Relaxed structures: Pnnm CuSe2(101) on Fm-3m TaN(100)

1 cell of CuSe2(101) on 4 of TaN(100), with [10-1] along [011]; the film is strained by +0.2% and −0.7% in the plane and +0.5% along its normal. The learned potential PET-MAD placed the film on the substrate, for up to three pairs of terminations. DFT then relaxed up to 6 Å on each side of the interface, with the rest of the substrate held and the rest of the film rigid, and the same atoms of each slab alone.

The interface (8 Cu, 24 N, 16 Se and 24 Ta atoms), relaxed in r2SCAN+rVV10:
72
Lattice="6.2063 0 0 0 6.2063 0 0 0 38.4" pbc="T T F"
N 2.826 3.003 7.103
N 5.929 3.003 7.103
N 2.826 6.106 7.103
N 5.929 6.106 7.103
Ta 1.272 1.448 7.464
Ta 4.376 1.448 7.464
Ta 1.272 4.551 7.464
Ta 4.376 4.551 7.464
Ta 2.865 3.025 9.39
Ta 5.969 3.025 9.39
Ta 2.865 6.128 9.39
Ta 5.969 6.128 9.39
N 1.314 1.476 9.641
N 4.418 1.476 9.641
N 1.314 4.58 9.641
N 4.418 4.58 9.641
N 2.802 3.011 11.644
N 5.905 3.011 11.644
N 2.802 6.114 11.644
N 5.905 6.114 11.644
Ta 1.259 1.462 11.856
Ta 4.362 1.462 11.856
Ta 1.259 4.565 11.856
Ta 4.362 4.565 11.856
N 1.268 1.654 13.932
Ta 3.014 3.026 13.876
Ta 5.755 3.024 13.866
Ta 2.702 6.119 13.914
Ta 6.086 6.111 13.893
N 1.295 4.383 13.98
N 4.398 1.31 14.054
N 4.386 4.729 14.072
Ta 1.406 1.436 16.042
N 5.936 0.027 16.113
N 5.953 2.87 16.085
N 2.813 3.128 16.09
Ta 1.129 4.558 16.12
N 2.817 5.957 16.152
Ta 4.273 1.436 16.286
Ta 4.502 4.549 16.305
N 1.243 1.485 18.122
N 1.302 4.498 18.212
Ta 2.909 2.846 18.338
Ta 5.801 3.13 18.33
Ta 5.948 6.114 18.333
Ta 2.932 6.197 18.283
N 4.532 1.442 18.511
N 4.261 4.596 18.551
Se 2.669 1.98 20.812
Se 0.63 6.188 20.804
Se 5.716 3.208 21.027
Cu 4.781 0.972 21.712
Cu 1.706 4.107 21.651
Se 4.03 4.849 21.987
Se 4.741 1.755 24.027
Se 1.595 3.43 24.023
Cu 3.951 4.197 24.479
Cu 0.797 1.097 24.699
Se 3.158 0.341 25.064
Se 0.091 4.912 25.069
Se 0.704 1.841 27.049
Se 3.808 3.484 27.04
Cu 3.058 1.154 27.656
Cu 6.162 4.169 27.669
Se 5.402 0.362 28.07
Se 2.307 4.961 28.072
Se 2.918 1.854 30.205
Se 6.02 3.468 30.207
Cu 5.309 0.981 30.441
Cu 2.204 4.337 30.439
Se 1.379 0.367 31.213
Se 4.485 4.953 31.22

The strained slab of Pnnm CuSe2(101) alone (8 Cu and 16 Se atoms), relaxed in r2SCAN+rVV10:
24
Lattice="6.2063 0 0 0 6.2063 0 0 0 24" pbc="T T F"
Se 2.43 2.349 6.891
Se 5.534 3.952 6.892
Cu 4.7 1.726 7.649
Cu 1.597 4.576 7.649
Se 0.902 0.856 7.915
Se 4.006 5.445 7.916
Se 4.635 2.335 10.03
Se 1.53 3.965 10.031
Cu 0.773 1.537 10.424
Cu 3.876 4.763 10.423
Se 3.111 0.891 11.059
Se 0.01 5.41 11.063
Se 3.696 3.971 12.942
Se 0.592 2.329 12.951
Cu 2.946 1.642 13.557
Cu 6.05 4.657 13.571
Se 5.29 0.85 13.972
Se 2.195 5.449 13.973
Se 2.806 2.342 16.106
Se 5.908 3.956 16.108
Cu 5.197 1.469 16.342
Cu 2.092 4.825 16.341
Se 1.267 0.855 17.115
Se 4.373 5.441 17.122
